Relaxed crystal structures

SrPdO3 (Pm-3m), relaxed in r2SCAN:
{"group": "Pm-3m", "cell": {"a": 3.969}, "sites": [["Sr", "1b", 0.5, 0.5, 0.5], ["Pd", "1a", 0, 0, 0], ["O", "3d", 0.5, 0, 0]]}

BaPdO2 (P4/mmm), relaxed in r2SCAN:
{"group": "P4/mmm", "cell": {"a": 4.103, "c": 3.776}, "sites": [["Ba", "1d", 0.5, 0.5, 0.5], ["Pd", "1a", 0, 0, 0], ["O", "2f", 0, 0.5, 0]]}

Ba3Pd2O5 (Immm), relaxed in r2SCAN:
{"group": "Immm", "cell": {"a": 3.819, "b": 4.107, "c": 21.512}, "sites": [["Ba", "2c", 0.5, 0.5, 0], ["Ba", "4i", 0, 0, 0.3155], ["Pd", "4i", 0, 0, 0.0965], ["O", "2a", 0, 0, 0], ["O", "4i", 0, 0, 0.1909], ["O", "4j", 0, 0.5, 0.0959]]}

Ba2HgPdO4 (P4/mmm), relaxed in r2SCAN:
{"group": "P4/mmm", "cell": {"a": 3.984, "c": 9.787}, "sites": [["Hg", "1a", 0, 0, 0], ["Ba", "2h", 0.5, 0.5, 0.3037], ["Pd", "1b", 0, 0, 0.5], ["O", "2e", 0, 0.5, 0.5], ["O", "2g", 0, 0, 0.2025]]}

Na4PdPtO4 (Pmmm), relaxed in r2SCAN:
{"group": "Pmmm", "cell": {"a": 4.561, "b": 3.106, "c": 9.526}, "sites": [["Pd", "1a", 0, 0, 0], ["Pt", "1h", 0.5, 0.5, 0.5], ["O", "2r", 0, 0.5, 0.1405], ["O", "2s", 0.5, 0, 0.3602], ["Na", "2q", 0, 0, 0.3233], ["Na", "2t", 0.5, 0.5, 0.1793]]}

HgPdO2 (C2/m), relaxed in r2SCAN:
{"group": "C2/m", "cell": {"a": 7.081, "b": 3.058, "c": 6.046, "beta": 116.71}, "sites": [["Pd", "2b", 0, 0.5, 0], ["Hg", "2c", 0, 0, 0.5], ["O", "4i", 0.1167, 0, 0.2463]]}
